Relaxed surfaces of MoC2Zr4N2W (Pmma)

Miller indices refer to the conventional cell with roughly a = 4.7 Å, b = 4.7 Å, c = 12.3 Å. A slab's termination, or an adsorbate's site, needn't be the most stable one. Unless it was free, the lattice is the bulk crystal's, which may come from another functional.

A (001) slab with H added as an adsorbate (C8HMo4N8W4Zr16), relaxed in r2SCAN with the first 20 atoms held:
41
Lattice="4.6507 4.6518 0 -4.6507 4.6518 0 0 0 25.0956" pbc="T T F"
N 0 1.163 6.266
N -2.325 3.489 6.269
N 2.325 3.489 6.269
N 0 5.815 6.266
Zr 0 3.489 6.395
Zr -2.325 5.815 6.402
Zr 2.325 5.815 6.402
Zr 0 8.141 6.395
C 0 3.489 8.524
C -2.325 5.815 8.539
C 2.325 5.815 8.539
C 0 8.141 8.524
Zr 0 1.163 8.621
Zr -2.325 3.489 8.625
Zr 2.325 3.489 8.625
Zr 0 5.815 8.621
Mo 0 3.489 10.661
W -2.325 5.815 10.666
W 2.325 5.815 10.666
Mo 0 8.141 10.661
Mo 0 1.163 11.925
W -2.325 3.489 11.912
W 2.325 3.489 11.893
Mo 0 5.815 11.925
C -2.326 3.489 14.026
Zr 0.013 3.49 13.985
C 2.324 3.489 14.014
Zr -2.326 5.829 13.982
Zr 2.324 5.802 13.982
Zr -0.014 8.142 13.986
C -0.001 1.163 14.063
C -0.001 5.816 14.063
Zr 0 1.163 16.216
Zr -2.325 3.49 16.181
Zr -0.002 5.817 16.216
N -0.02 3.491 16.297
N -2.327 5.795 16.292
N 2.324 5.836 16.294
N 0.021 8.142 16.295
Zr 2.322 3.492 16.362
H 2.335 3.481 18.305

A (001) slab with H added as an adsorbate (C8HMo4N8W4Zr16), relaxed in r2SCAN with the first 20 atoms held:
41
Lattice="4.6507 4.6518 0 -4.6507 4.6518 0 0 0 25.0956" pbc="T T F"
N 0 1.163 6.266
N -2.325 3.489 6.269
N 2.325 3.489 6.269
N 0 5.815 6.266
Zr 0 3.489 6.395
Zr -2.325 5.815 6.402
Zr 2.325 5.815 6.402
Zr 0 8.141 6.395
C 0 3.489 8.524
C -2.325 5.815 8.539
C 2.325 5.815 8.539
C 0 8.141 8.524
Zr 0 1.163 8.621
Zr -2.325 3.489 8.625
Zr 2.325 3.489 8.625
Zr 0 5.815 8.621
Mo 0 3.489 10.661
W -2.325 5.815 10.666
W 2.325 5.815 10.666
Mo 0 8.141 10.661
W -2.325 3.493 11.948
W 2.325 3.484 11.948
Mo 0.005 1.163 11.952
Mo -0.005 5.815 11.952
Zr 2.325 5.815 13.948
Zr 0 3.489 13.98
Zr -2.326 5.815 13.959
Zr 0 8.141 13.98
C 0.003 1.163 14.092
C -2.326 3.492 14.076
C 2.325 3.486 14.076
C -0.004 5.815 14.092
Zr -0.064 1.163 16.199
Zr -2.325 3.425 16.192
Zr 2.325 3.553 16.192
Zr 0.064 5.815 16.199
N 2.325 5.815 16.327
N 0 3.489 16.357
N 0 8.141 16.357
N -2.324 5.815 16.496
H -2.325 5.815 17.527
